Relaxed surfaces of ScFe2Si2 (I4/mmm)

Miller indices refer to the conventional cell with roughly a = 3.7 Å, c = 10.5 Å. A slab's termination, or an adsorbate's site, needn't be the most stable one. Unless it was free, the lattice is the bulk crystal's, which may come from another functional.

A (001) slab (12 Fe, 6 Sc and 12 Si atoms, net moment 27.5 μB), relaxed in r2SCAN:
30
Lattice="5.2397 0 0 0 5.2397 0 0 0 30.6079" pbc="T T F"
Sc 0 0 7.797
Si 2.62 0 8.538
Si 0 2.62 8.538
Fe 1.317 1.318 10.093
Fe 3.922 1.318 10.093
Fe 1.317 3.922 10.093
Fe 3.922 3.922 10.093
Si 0 0 11.539
Si 2.62 2.62 11.542
Sc 2.62 0 12.666
Sc 0 2.62 12.663
Si 0 0 13.838
Si 2.62 2.62 13.843
Fe 1.306 1.31 15.304
Fe 3.934 1.31 15.304
Fe 1.306 3.93 15.304
Fe 3.934 3.93 15.304
Si 2.62 0 16.765
Si 0 2.62 16.77
Sc 0 0 17.945
Sc 2.62 2.62 17.942
Si 2.62 0 19.066
Si 0 2.62 19.069
Fe 1.317 1.302 20.515
Fe 3.922 1.302 20.515
Fe 1.317 3.938 20.515
Fe 3.922 3.938 20.515
Si 0 0 22.069
Si 2.62 2.62 22.07
Sc 0 2.62 22.811

A (001) slab (6 Fe, 3 Sc and 6 Si atoms, net moment 13.3 μB), relaxed in r2SCAN with the first 5 atoms held:
15
Lattice="3.7051 0 0 0 3.7051 0 0 0 29.4593" pbc="T T F"
Si 1.853 1.853 12.686
Fe 1.853 0 14.155
Fe 0 1.853 14.155
Si 0 0 15.625
Sc 1.853 1.853 16.773
Si 0 0 7.623
Fe 1.853 0 8.998
Fe 0 1.853 8.998
Si 1.853 1.853 10.377
Sc 0 0 11.547
Si 0 0 17.92
Fe 1.853 0 19.398
Fe 0 1.853 19.398
Si 1.853 1.853 21.017
Sc 0 0 21.631

A (103) slab (10 Fe, 5 Sc and 10 Si atoms, net moment 23.9 μB), relaxed in r2SCAN:
25
Lattice="3.7051 0 0 -1.8525 7.6356 0 0 0 26.3331" pbc="T T F"
Si 0 6.904 7.624
Fe 1.853 1.584 7.733
Sc 1.853 4.983 8.226
Si 0 2.832 8.382
Fe 0 0.382 8.758
Fe 0 6.736 10.015
Si 0 4.347 10.192
Sc 1.853 2.226 10.622
Si 0 0.1 11.081
Fe 1.853 5.386 11.248
Fe 0 4.042 12.529
Si 0 1.688 12.743
Sc 0 7.181 13.167
Si 1.853 5.038 13.591
Fe 1.853 2.685 13.804
Fe 0 1.34 15.085
Si 1.853 6.626 15.252
Sc 0 4.5 15.711
Si 1.853 2.379 16.141
Fe 0 7.626 16.318
Fe 1.853 6.344 17.575
Si 1.853 3.895 17.951
Sc 0 1.743 18.107
Fe 0 5.142 18.6
Si 0 7.458 18.709

A (105) slab (28 Fe, 14 Sc and 28 Si atoms, net moment 64.2 μB), relaxed in r2SCAN:
70
Lattice="3.7051 0 0 0 21.2802 0 0 0 27.6627" pbc="T T F"
Si 1.853 2.114 7.45
Sc 0 0.207 7.707
Si 0 12.687 7.853
Fe 1.853 4.33 8.125
Fe 0 14.954 8.177
Fe 0 2.907 8.823
Fe 1.853 13.544 8.94
Si 0 5.363 9.074
Si 1.853 15.981 9.06
Si 1.853 20.175 9.198
Si 0 9.521 9.319
Sc 1.853 7.505 9.44
Sc 0 18.111 9.438
Fe 1.853 1.316 9.737
Fe 0 11.772 9.907
Fe 0 20.975 10.578
Fe 1.853 10.246 10.689
Si 0 2.027 11.007
Si 1.853 12.596 11.035
Sc 1.853 4.212 11.101
Sc 0 14.812 11.083
Si 0 6.378 11.192
Si 1.853 16.98 11.176
Fe 1.853 19.359 11.49
Fe 0 8.731 11.609
Fe 0 17.732 12.434
Fe 1.853 7.109 12.468
Si 0 20.076 12.77
Sc 1.853 0.983 12.895
Si 1.853 9.419 12.893
Si 0 3.154 13.01
Sc 0 11.581 12.966
Si 1.853 13.767 13.029
Fe 0 5.489 13.378
Fe 1.853 16.114 13.366
Fe 1.853 3.854 14.285
Fe 0 14.509 14.297
Si 0 16.856 14.634
Si 1.853 6.189 14.653
Sc 1.853 19.042 14.697
Sc 0 8.359 14.768
Si 0 21.204 14.769
Si 1.853 10.547 14.893
Fe 0 2.233 15.195
Fe 1.853 12.891 15.229
Fe 1.853 0.612 16.054
Fe 0 11.264 16.173
Si 1.853 2.964 16.471
Si 0 13.642 16.487
Sc 0 5.13 16.562
Sc 1.853 15.811 16.58
Si 0 18.027 16.628
Si 1.853 7.316 16.656
Fe 0 20.377 16.974
Fe 1.853 9.647 17.085
Fe 1.853 18.851 17.756
Fe 0 8.027 17.926
Sc 0 1.838 18.222
Sc 1.853 12.512 18.224
Si 1.853 21.102 18.344
Si 0 10.448 18.465
Si 1.853 3.98 18.588
Si 0 14.641 18.603
Fe 0 17.079 18.723
Fe 1.853 6.436 18.84
Fe 0 5.013 19.538
Fe 1.853 15.668 19.486
Si 1.853 17.936 19.81
Sc 1.853 9.136 19.955
Si 0 7.228 20.213

A (116) slab (16 Fe, 8 Sc and 16 Si atoms, net moment 37.7 μB), relaxed in r2SCAN:
40
Lattice="5.2397 0 0 0 9.444 0 0 0 26.0609" pbc="T T F"
Si 0 3.519 7.474
Sc 0 0.86 8.138
Fe 1.175 5.448 8.143
Fe 4.065 5.448 8.143
Si 0 7.504 8.224
Si 2.62 1.313 8.822
Fe 1.338 3.249 9.438
Fe 3.902 3.249 9.438
Sc 2.62 7.999 9.41
Si 2.62 5.17 9.916
Si 0 8.619 10.323
Fe 1.323 1.087 10.859
Fe 3.917 1.087 10.859
Sc 0 5.84 10.864
Si 0 2.981 11.348
Si 2.62 6.452 11.831
Sc 2.62 3.624 12.312
Fe 1.302 8.356 12.285
Fe 3.938 8.356 12.285
Si 2.62 0.803 12.803
Si 0 4.268 13.258
Sc 0 1.447 13.749
Fe 1.318 6.159 13.776
Fe 3.922 6.159 13.776
Si 0 8.062 14.23
Si 2.62 2.09 14.713
Fe 1.297 3.983 15.202
Fe 3.943 3.983 15.202
Sc 2.62 8.675 15.197
Si 2.62 5.896 15.738
Si 0 9.345 16.145
Fe 1.282 1.822 16.623
Fe 3.957 1.822 16.623
Sc 0 6.515 16.651
Si 0 3.758 17.239
Si 2.62 7.011 17.837
Sc 2.62 4.21 17.923
Fe 1.445 9.067 17.917
Fe 3.795 9.067 17.917
Si 2.62 1.552 18.587
